Relaxed structures: P63/mmc Ti2AlC(0001) on I4/mmm ZrAl3(101)

9 cells of Ti2AlC(0001) on 2 of ZrAl3(101), with [4-510] along [010]; the film is strained by +0.2% and −3.1% in the plane and +0.9% along its normal. The learned potential PET-MAD placed the film on the substrate, for up to three pairs of terminations. DFT then relaxed up to 6 Å on each side of the interface, with the rest of the substrate held and the rest of the film rigid, and the same atoms of each slab alone.

The interface (54 Al, 18 C, 36 Ti and 12 Zr atoms), relaxed in r2SCAN+rVV10:
120
Lattice="-7.988 0 0 -1.997 -8.8186 0 0 0 38.4" pbc="T T F"
Al -7.989 -2.799 7.098
Al -3.995 -2.799 7.098
Al -5.992 -1.301 7.707
Al -1.998 -1.301 7.707
Zr -5.992 -8.145 8.066
Zr -1.998 -8.145 8.066
Al -7.989 -6.137 8.291
Al -3.995 -6.137 8.291
Zr -5.992 -4.099 8.848
Zr -1.998 -4.099 8.848
Al -7.989 -1.91 9.599
Al -3.996 -1.91 9.599
Al -7.989 -8.559 9.988
Al -3.995 -8.559 9.988
Al -5.993 -6.525 10.365
Al -1.999 -6.525 10.365
Al -7.988 -4.491 10.836
Al -3.994 -4.491 10.836
Al -5.993 -2.394 11.413
Al -1.999 -2.394 11.413
Zr -7.987 -0.166 11.923
Zr -3.993 -0.166 11.923
Al -7.988 -7.01 12.359
Al -3.994 -7.01 12.359
Zr -5.994 -5.042 12.827
Zr -1.993 -5.043 12.84
Al -7.98 -2.877 13.326
Al -3.994 -2.874 13.308
Al -6 -0.748 13.78
Al -1.996 -0.733 13.776
Al -5.981 -7.426 14.342
Al -2.02 -7.424 14.345
Al -3.998 -5.355 14.896
Al -7.969 -5.344 14.911
Al -5.989 -3.314 15.296
Al -1.993 -3.319 15.305
Zr -8.016 -1.121 15.632
Zr -3.992 -1.132 15.61
Al -8.007 -7.935 16.202
Al -4.009 -7.956 16.294
Zr -5.933 -5.97 16.883
Zr -2.002 -5.913 16.905
Al -7.954 -3.773 17.381
Al -3.992 -3.684 17.352
Al -2.013 -1.756 17.648
Al -6.011 -1.726 17.622
Al -6.163 -8.634 17.939
Al -2.003 -8.509 17.954
Ti -7.286 -5.979 19.82
Ti -1.546 -3.998 19.817
Ti -3.763 -1.981 19.811
Ti -4.378 -4.993 19.86
Ti -6.608 -3.059 19.911
Ti -4.988 -7.886 19.998
Ti -2.182 -6.934 20.003
Ti -0.826 -1.084 19.997
Ti -5.974 -0.075 19.984
C -8.971 -5.622 21.038
C -6.093 -4.683 21.021
C -3.221 -3.661 21.002
C -6.751 -7.584 21.082
C -3.867 -6.585 21.107
C -8.313 -2.733 21.061
C -5.435 -1.723 21.082
C -2.544 -0.743 21.102
C -9.644 -8.581 21.174
Ti -8.448 -7.251 22.248
Ti -5.586 -6.274 22.229
Ti -2.682 -5.278 22.223
Ti -7.799 -4.354 22.201
Ti -4.903 -3.363 22.197
Ti -2.044 -2.401 22.212
Ti -4.246 -0.421 22.241
Ti -3.362 -8.253 22.283
Ti -7.13 -1.423 22.259
Al -5.072 -7.953 24.521
Al -2.187 -6.973 24.521
Al -7.291 -5.994 24.521
Al -4.406 -5.014 24.521
Al -1.522 -4.034 24.521
Al -6.625 -3.054 24.521
Al -3.74 -2.074 24.521
Al -0.856 -1.094 24.521
Al -5.959 -0.114 24.521
Ti -3.368 -8.267 26.782
Ti -8.471 -7.287 26.782
Ti -5.587 -6.308 26.782
Ti -2.702 -5.328 26.782
Ti -7.806 -4.348 26.782
Ti -4.921 -3.368 26.782
Ti -2.037 -2.388 26.782
Ti -7.14 -1.408 26.782
Ti -4.255 -0.428 26.782
C -9.654 -8.589 27.941
C -6.769 -7.609 27.941
C -3.885 -6.629 27.941
C -8.988 -5.649 27.941
C -6.104 -4.669 27.941
C -3.219 -3.689 27.941
C -8.323 -2.709 27.941
C -5.438 -1.73 27.941
C -2.554 -0.75 27.941
Ti -5.067 -7.931 29.114
Ti -2.182 -6.951 29.114
Ti -7.286 -5.971 29.114
Ti -4.401 -4.991 29.114
Ti -1.516 -4.011 29.114
Ti -6.62 -3.032 29.114
Ti -3.735 -2.052 29.114
Ti -0.851 -1.072 29.114
Ti -5.954 -0.092 29.114
Al -3.366 -8.239 31.362
Al -8.469 -7.259 31.362
Al -5.585 -6.279 31.362
Al -2.7 -5.299 31.362
Al -7.804 -4.319 31.362
Al -4.919 -3.339 31.362
Al -2.034 -2.359 31.362
Al -7.138 -1.38 31.362
Al -4.253 -0.4 31.362

The strained slab of P63/mmc Ti2AlC(0001) alone (18 Al, 18 C and 36 Ti atoms), relaxed in r2SCAN+rVV10:
72
Lattice="-7.988 0 0 -1.997 -8.8186 0 0 0 25.6" pbc="T T F"
Ti -5.052 -7.889 7.079
Ti -2.167 -6.909 7.08
Ti -7.271 -5.929 7.079
Ti -4.386 -4.95 7.08
Ti -1.502 -3.97 7.079
Ti -6.605 -2.99 7.079
Ti -3.721 -2.01 7.08
Ti -0.836 -1.03 7.079
Ti -5.94 -0.051 7.079
C -9.641 -8.548 8.219
C -6.756 -7.568 8.219
C -3.872 -6.588 8.219
C -8.975 -5.609 8.219
C -6.09 -4.629 8.219
C -3.206 -3.649 8.219
C -8.309 -2.669 8.219
C -5.425 -1.689 8.219
C -2.54 -0.709 8.219
Ti -3.354 -8.227 9.399
Ti -8.457 -7.247 9.399
Ti -5.573 -6.267 9.399
Ti -2.688 -5.287 9.399
Ti -7.792 -4.307 9.399
Ti -4.907 -3.328 9.399
Ti -2.023 -2.348 9.399
Ti -7.126 -1.368 9.399
Ti -4.242 -0.388 9.399
Al -5.069 -7.926 11.679
Al -2.184 -6.946 11.679
Al -7.288 -5.966 11.679
Al -4.403 -4.986 11.679
Al -1.519 -4.006 11.679
Al -6.622 -3.027 11.679
Al -3.738 -2.047 11.679
Al -0.853 -1.067 11.679
Al -5.956 -0.087 11.679
Ti -3.365 -8.24 13.94
Ti -8.469 -7.26 13.94
Ti -5.584 -6.28 13.94
Ti -2.7 -5.3 13.94
Ti -7.803 -4.321 13.94
Ti -4.918 -3.341 13.94
Ti -2.034 -2.361 13.94
Ti -7.137 -1.381 13.94
Ti -4.253 -0.401 13.94
C -9.651 -8.561 15.099
C -6.767 -7.582 15.099
C -3.882 -6.602 15.099
C -8.986 -5.622 15.099
C -6.101 -4.642 15.099
C -3.216 -3.662 15.099
C -8.32 -2.682 15.099
C -5.435 -1.702 15.099
C -2.551 -0.723 15.099
Ti -5.064 -7.904 16.272
Ti -2.179 -6.924 16.272
Ti -7.283 -5.944 16.272
Ti -4.398 -4.964 16.272
Ti -1.514 -3.984 16.272
Ti -6.617 -3.004 16.272
Ti -3.733 -2.024 16.272
Ti -0.848 -1.045 16.272
Ti -5.952 -0.065 16.272
Al -3.363 -8.211 18.52
Al -8.466 -7.231 18.52
Al -5.582 -6.252 18.52
Al -2.697 -5.272 18.52
Al -7.801 -4.292 18.52
Al -4.916 -3.312 18.52
Al -2.032 -2.332 18.52
Al -7.135 -1.352 18.52
Al -4.251 -0.372 18.52

The interface (54 Al, 18 C, 36 Ti and 12 Zr atoms), relaxed in r2SCAN+rVV10:
120
Lattice="-7.988 0 0 -1.997 -8.8186 0 0 0 38.4" pbc="T T F"
Al -5.991 -6.398 7.066
Al -1.997 -6.398 7.066
Al -7.991 -4.35 7.658
Al -3.997 -4.35 7.658
Al -5.993 -2.399 8.176
Al -1.999 -2.399 8.176
Zr -7.99 -0.18 8.519
Zr -3.996 -0.18 8.519
Al -7.989 -6.987 8.943
Al -3.995 -6.987 8.943
Zr -5.993 -5.004 9.624
Zr -1.999 -5.004 9.624
Al -7.99 -2.825 10.064
Al -3.996 -2.825 10.064
Al -5.992 -0.726 10.477
Al -1.998 -0.726 10.477
Al -5.993 -7.479 10.977
Al -1.999 -7.479 10.977
Al -7.988 -5.369 11.52
Al -3.994 -5.369 11.52
Al -5.993 -3.274 11.995
Al -1.999 -3.274 11.995
Zr -7.988 -1.084 12.499
Zr -3.994 -1.084 12.499
Al -7.993 -7.939 12.951
Al -4.001 -7.941 12.954
Zr -6.014 -5.977 13.423
Zr -2.011 -5.98 13.416
Al -8.018 -3.722 13.896
Al -3.993 -3.725 13.906
Al -6.014 -1.633 14.439
Al -2.01 -1.614 14.47
Al -6.035 -8.382 14.998
Al -2.015 -8.384 14.985
Al -4.024 -6.413 15.369
Al -8.02 -6.319 15.392
Al -6.036 -4.209 15.652
Al -2.006 -4.201 15.7
Zr -4.072 -1.981 16.395
Zr -7.976 -1.927 16.451
Al -4.034 -8.814 17.167
Zr -2.028 -6.821 17.337
Zr -6.052 -6.749 17.348
Al -6.003 -0.066 17.415
Al -3.965 -4.799 17.532
Al -8.127 -4.652 17.706
Al -5.985 -3.236 17.974
Al -2.12 -2.855 17.975
Ti -2.038 -8.606 19.892
Ti -4.262 -6.657 19.895
Ti -2.943 -0.771 19.864
Ti -7.206 -7.597 19.964
Ti -1.375 -5.641 19.992
Ti -6.475 -4.75 20.042
Ti -3.63 -3.689 20.002
Ti -8.604 -2.769 20.009
Ti -5.834 -1.714 20.009
C -5.461 -7.952 21.068
C -2.573 -6.975 21.103
C -4.772 -5.025 21.148
C -4.118 -2.042 21.108
C -1.238 -1.089 21.051
C -6.36 -0.092 21.124
C -7.682 -6 21.177
C -1.898 -4.015 21.152
C -6.97 -3.056 21.193
Ti -3.756 -8.277 22.232
Ti -8.877 -7.296 22.293
Ti -5.955 -6.34 22.295
Ti -3.078 -5.342 22.281
Ti -8.187 -4.35 22.322
Ti -5.282 -3.366 22.311
Ti -2.414 -2.365 22.269
Ti -7.537 -1.39 22.283
Ti -4.631 -0.411 22.265
Al -2.035 -8.571 24.571
Al -7.139 -7.591 24.571
Al -4.254 -6.611 24.571
Al -1.369 -5.631 24.571
Al -6.473 -4.651 24.571
Al -3.588 -3.671 24.571
Al -0.704 -2.692 24.571
Al -5.807 -1.712 24.571
Al -2.923 -0.732 24.571
Ti -3.739 -8.257 26.832
Ti -8.842 -7.277 26.832
Ti -5.958 -6.297 26.832
Ti -3.073 -5.317 26.832
Ti -8.177 -4.337 26.832
Ti -5.292 -3.357 26.832
Ti -2.408 -2.378 26.832
Ti -7.511 -1.398 26.832
Ti -4.626 -0.418 26.832
C -5.441 -7.935 27.991
C -2.556 -6.955 27.991
C -7.66 -5.976 27.991
C -4.775 -4.996 27.991
C -1.891 -4.016 27.991
C -6.994 -3.036 27.991
C -4.109 -2.056 27.991
C -1.225 -1.076 27.991
C -6.328 -0.097 27.991
Ti -2.04 -8.593 29.164
Ti -7.144 -7.613 29.164
Ti -4.259 -6.633 29.164
Ti -1.374 -5.654 29.164
Ti -6.478 -4.674 29.164
Ti -3.593 -3.694 29.164
Ti -0.709 -2.714 29.164
Ti -5.812 -1.734 29.164
Ti -2.928 -0.754 29.164
Al -3.741 -8.286 31.412
Al -8.844 -7.306 31.412
Al -5.96 -6.326 31.412
Al -3.075 -5.346 31.412
Al -8.179 -4.366 31.412
Al -5.294 -3.386 31.412
Al -2.41 -2.406 31.412
Al -7.513 -1.427 31.412
Al -4.629 -0.447 31.412

The interface (54 Al, 18 C, 36 Ti and 12 Zr atoms), relaxed in r2SCAN+rVV10:
120
Lattice="-7.988 0 0 -1.997 -8.8186 0 0 0 38.4" pbc="T T F"
Al -7.991 -8.24 7.023
Al -3.997 -8.24 7.023
Al -5.992 -6.434 7.411
Al -1.998 -6.434 7.411
Al -7.989 -4.441 7.968
Al -3.995 -4.441 7.968
Al -5.993 -2.404 8.537
Al -1.999 -2.404 8.537
Zr -7.989 -0.17 8.96
Zr -3.995 -0.17 8.96
Al -7.99 -6.982 9.437
Al -3.996 -6.982 9.437
Zr -5.992 -5.024 9.958
Zr -1.998 -5.024 9.958
Al -7.987 -2.826 10.415
Al -3.993 -2.826 10.415
Al -5.991 -0.755 10.882
Al -1.997 -0.755 10.882
Al -5.995 -7.472 11.392
Al -2.001 -7.472 11.392
Al -7.988 -5.332 11.904
Al -3.994 -5.332 11.904
Al -5.991 -3.279 12.374
Al -1.997 -3.279 12.374
Zr -7.971 -1.11 12.923
Zr -3.984 -1.111 12.925
Al -7.98 -7.959 13.324
Al -3.979 -7.971 13.319
Zr -5.982 -5.995 13.77
Zr -1.989 -5.977 13.779
Al -7.987 -3.752 14.317
Al -3.97 -3.763 14.333
Al -5.957 -1.698 14.926
Al -1.969 -1.71 14.899
Al -5.964 -8.482 15.317
Al -1.966 -8.467 15.346
Al -7.97 -6.356 15.673
Al -3.96 -6.418 15.664
Al -6 -4.209 16.139
Al -1.995 -4.2 16.227
Zr -7.96 -2.007 16.979
Zr -3.894 -2.021 16.981
Al -3.895 -8.814 17.427
Zr -5.96 -6.885 17.526
Al -5.944 -0.103 17.466
Zr -1.933 -6.827 17.57
Al -4.118 -4.828 17.813
Al -7.905 -4.726 17.879
Ti -3.735 -6.982 19.947
Ti -5.28 -2.115 19.894
Ti -2.383 -1.124 19.932
Ti -7.521 -0.149 19.918
Ti -6.611 -8.014 20.018
Ti -5.934 -5.072 19.969
Ti -2.959 -4.068 19.983
Ti -8.143 -3.082 20.009
Ti -8.761 -6.055 20.067
C -4.888 -8.321 21.131
C -4.205 -5.357 21.143
C -6.434 -3.408 21.107
C -3.561 -2.428 21.09
C -0.687 -1.443 21.122
C -5.799 -0.493 21.095
C -2.019 -7.341 21.158
C -7.076 -6.368 21.195
C -1.311 -4.395 21.175
Ti -3.19 -8.635 22.284
Ti -8.297 -7.683 22.31
Ti -5.381 -6.684 22.31
Ti -2.516 -5.701 22.31
Ti -7.595 -4.709 22.318
Ti -4.731 -3.719 22.27
Ti -1.863 -2.743 22.293
Ti -6.96 -1.771 22.278
Ti -4.082 -0.813 22.273
Al -6.572 -7.961 24.582
Al -3.687 -6.981 24.582
Al -8.79 -6.001 24.582
Al -5.906 -5.021 24.582
Al -3.021 -4.042 24.582
Al -8.125 -3.062 24.582
Al -5.24 -2.082 24.582
Al -2.356 -1.102 24.582
Al -7.459 -0.122 24.582
Ti -3.172 -8.627 26.843
Ti -8.275 -7.647 26.843
Ti -5.391 -6.667 26.843
Ti -2.506 -5.687 26.843
Ti -7.61 -4.707 26.843
Ti -4.725 -3.728 26.843
Ti -1.841 -2.748 26.843
Ti -6.944 -1.768 26.843
Ti -4.059 -0.788 26.843
C -4.874 -8.306 28.002
C -1.989 -7.326 28.002
C -7.093 -6.346 28.002
C -4.208 -5.366 28.002
C -1.324 -4.386 28.002
C -6.427 -3.406 28.002
C -3.542 -2.426 28.002
C -0.658 -1.447 28.002
C -5.761 -0.467 28.002
Ti -6.577 -7.984 29.175
Ti -3.692 -7.004 29.175
Ti -8.795 -6.024 29.175
Ti -5.911 -5.044 29.175
Ti -3.026 -4.064 29.175
Ti -8.13 -3.084 29.175
Ti -5.245 -2.104 29.175
Ti -2.361 -1.125 29.175
Ti -7.464 -0.145 29.175
Al -3.174 -8.656 31.423
Al -8.277 -7.676 31.423
Al -5.393 -6.696 31.423
Al -2.508 -5.716 31.423
Al -7.612 -4.736 31.423
Al -4.727 -3.756 31.423
Al -1.843 -2.776 31.423
Al -6.946 -1.797 31.423
Al -4.062 -0.817 31.423
